Relaxed crystal structures

CaNiSi (P213), relaxed in r2SCAN:
{"group": "P2_13", "cell": {"a": 6.095}, "sites": [["Ca", "4a", 0.1358, 0.1358, 0.1358], ["Ni", "4a", 0.4131, 0.4131, 0.4131], ["Si", "4a", 0.8407, 0.8407, 0.8407]]}

SrNiSi (P213), relaxed in r2SCAN:
{"group": "P2_13", "cell": {"a": 6.285}, "sites": [["Sr", "4a", 0.1398, 0.1398, 0.1398], ["Ni", "4a", 0.4073, 0.4073, 0.4073], ["Si", "4a", 0.8469, 0.8469, 0.8469]]}

SrCuSi (Immm), relaxed in r2SCAN:
{"group": "Immm", "cell": {"a": 4.175, "b": 7.108, "c": 9.165}, "sites": [["Sr", "4i", 0, 0, 0.2429], ["Si", "4g", 0, 0.3326, 0], ["Cu", "4h", 0, 0.3161, 0.5]]}

SrCuSi (P213), relaxed in r2SCAN:
{"group": "P2_13", "cell": {"a": 6.423}, "sites": [["Sr", "4a", 0.1204, 0.1204, 0.1204], ["Cu", "4a", 0.4043, 0.4043, 0.4043], ["Si", "4a", 0.8325, 0.8325, 0.8325]]}

SrCuSi (P21/c), relaxed in r2SCAN:
{"group": "P2_1/c", "cell": {"a": 6.368, "b": 6.525, "c": 7.578, "beta": 120.7}, "sites": [["Sr", "4e", 0.1849, 0.1234, 0.369], ["Cu", "4e", 0.4091, 0.5958, 0.334], ["Si", "4e", 0.3055, 0.6659, 0.5839]]}
